Relaxed surfaces of Mg2CuGaS4 (Pmn21)

Miller indices refer to the conventional cell with roughly a = 7.8 Å, b = 6.7 Å, c = 6.3 Å. A slab's termination, or an adsorbate's site, needn't be the most stable one. Unless it was free, the lattice is the bulk crystal's, which may come from another functional.

A (110) slab (6 Cu, 6 Ga, 12 Mg and 24 S atoms), relaxed in r2SCAN:
48
Lattice="6.3443 0 0 0 10.2565 0 0 0 28.6679" pbc="T T F"
S 0.873 2.383 7.138
S 3.874 10.106 7.564
Cu 2.964 1.901 7.757
Mg 6.126 0.484 8.012
S 0.697 5.869 8.34
S 4.101 3.636 8.716
Mg 3.032 5.77 8.725
Ga 0.095 3.718 8.759
Ga 3.208 9.535 9.626
S 0.919 9.542 9.755
Mg 0.02 7.336 10.158
S 3.918 7.406 10.211
S 0.738 2.931 10.859
Mg 3.198 2.874 10.881
S 4.063 0.645 11.265
Cu 0.034 0.736 11.338
Cu 3.182 6.583 12.279
S 0.873 6.674 12.341
Mg 0.016 4.422 12.663
S 3.903 4.394 12.686
Mg 3.189 10.225 13.431
S 0.732 10.205 13.456
S 4.08 8.014 13.875
Ga 0.019 8.072 13.929
Ga 3.192 3.633 14.739
S 0.907 3.69 14.793
Mg 0.017 1.479 15.237
S 3.905 1.499 15.212
S 0.73 7.31 15.982
Mg 3.188 7.282 16.005
S 4.045 5.03 16.327
Cu 0.01 5.122 16.389
Cu 3.206 0.712 17.329
S 0.89 0.803 17.403
Mg 0.026 8.83 17.787
S 3.91 8.773 17.809
S 0.746 4.298 18.457
Mg 3.192 4.368 18.51
S 4.092 2.162 18.913
Ga 0.035 2.169 19.042
Mg 6.204 5.935 19.943
Ga 3.267 7.986 19.909
S 0.929 8.068 19.951
S 3.87 5.835 20.328
Mg 2.954 0.964 20.656
Cu 6.136 9.803 20.911
S 0.702 1.598 21.104
S 4.045 9.321 21.53

A (010) slab (4 Cu, 4 Ga, 8 Mg and 16 S atoms), relaxed in r2SCAN:
32
Lattice="6.3443 0 0 0 7.7609 0 0 0 25.7649" pbc="T T F"
S 3.931 0 6.976
S 4.062 3.88 7.186
Cu 5.954 0 7.842
Ga 6.118 3.88 7.863
Mg 3.271 1.833 8.267
Mg 3.271 5.928 8.267
S 0.748 1.928 8.36
S 0.748 5.833 8.36
S 3.926 1.925 10.681
S 3.926 5.836 10.681
Mg 0.035 1.924 10.754
Mg 0.035 5.837 10.754
Ga 3.246 0 11.73
Cu 3.22 3.88 11.757
S 0.958 0 11.866
S 0.909 3.88 11.902
S 4.081 0 13.863
S 4.13 3.88 13.899
Cu 0.048 0 14.008
Ga 0.074 3.88 14.035
Mg 3.207 1.957 15.011
Mg 3.207 5.804 15.011
S 0.754 1.955 15.083
S 0.754 5.806 15.083
S 3.921 1.953 17.405
S 3.921 5.808 17.405
Mg 0.099 2.048 17.498
Mg 0.099 5.713 17.498
Ga 2.945 0 17.902
Cu 2.782 3.88 17.923
S 0.89 0 18.579
S 0.759 3.88 18.789

A (100) slab (4 Cu, 4 Ga, 8 Mg and 16 S atoms), relaxed in r2SCAN with the first 16 atoms held:
32
Lattice="6.3443 0 0 0 6.7055 0 0 0 27.9225" pbc="T T F"
S 3.882 4.528 11.04
S 0.71 2.178 11.082
Mg 3.165 2.179 11.052
Mg 6.337 4.526 11.07
S 4.059 1.049 13.002
Ga -0.001 1.131 13.002
Cu 3.17 5.607 13.002
S 0.857 5.722 13.002
S 0.71 2.178 14.921
Mg 6.337 4.526 14.933
Mg 3.165 2.179 14.951
S 3.882 4.528 14.963
S 4.029 0.983 16.882
Cu 6.342 1.099 16.882
Ga 3.172 5.575 16.882
S 0.887 5.656 16.882
S 0.615 1.985 6.949
S 3.833 4.527 7.207
Mg 2.858 2.33 7.471
Mg 6.171 4.094 7.549
Cu 0.052 1.217 9.035
S 4.023 0.98 9.095
Ga 3.149 5.566 9.112
S 0.852 5.654 9.089
S 0.754 2.214 18.787
S 3.922 4.53 18.776
Mg 3.218 2.161 18.891
Mg 0.049 4.551 18.906
Cu 3.016 6.039 20.226
Ga 6.134 0.834 20.285
S 0.885 5.739 20.848
S 4.075 1.174 20.926

A (120) slab (8 Cu, 8 Ga, 16 Mg and 32 S atoms), relaxed in r2SCAN:
64
Lattice="6.3443 0 0 0 16.9083 0 0 0 26.2438" pbc="T T F"
S 4.048 1.279 7.115
S 0.66 3.509 7.442
Ga 6.112 1.526 7.809
Mg 2.991 3.253 7.922
S 3.892 7.88 7.898
S 0.943 10.45 8.301
S 3.985 14.523 8.405
Mg 6.106 8.432 8.577
Cu 3.04 9.798 8.742
Mg 3.265 16.664 8.928
S 0.735 16.841 8.994
Cu 5.982 14.821 9.274
Mg 0.012 4.527 9.639
S 3.922 4.54 9.658
Ga 3.215 6.779 9.717
S 0.928 6.722 9.828
S 4.153 11.109 10.225
Ga 0.115 11.204 10.241
Mg 3.278 13.388 10.338
S 0.799 13.378 10.557
S 3.897 0.866 11.088
Mg 0.01 0.892 11.201
Cu 3.192 3.077 11.343
S 0.876 3.156 11.458
S 4.079 7.55 11.688
Cu 0.052 7.587 11.812
S 0.78 9.819 12.007
Mg 3.232 9.816 12.059
S 3.913 14.249 12.641
Mg 0.026 14.223 12.71
Ga 3.219 16.413 12.836
S 0.931 16.473 12.97
S 4.104 3.998 13.274
Ga 0.047 4.057 13.408
Mg 3.198 6.248 13.534
S 0.741 6.222 13.603
Mg 0.06 10.654 14.185
S 3.952 10.651 14.237
Cu 3.224 12.883 14.432
S 0.907 12.921 14.556
S 4.048 0.407 14.786
Cu 0.02 0.486 14.901
Mg 3.182 2.67 15.043
S 0.725 2.696 15.156
S 3.971 7.092 15.687
Mg 0.106 7.083 15.906
Ga 3.287 9.267 16.003
S 0.981 9.361 16.019
S 4.101 13.748 16.416
Ga 0.043 13.692 16.527
S 0.75 15.931 16.585
Mg 3.184 15.943 16.605
Cu 2.81 5.65 16.97
S 3.907 3.63 17.25
Mg 0.093 3.806 17.316
Cu 6.213 10.672 17.502
Mg 2.934 12.039 17.667
S 0.813 5.948 17.839
S 4.115 10.021 17.943
Mg 6.163 0.309 18.322
S 0.72 12.59 18.346
Ga 2.94 2.037 18.434
S 3.832 0.053 18.802
S 0.876 2.283 19.129
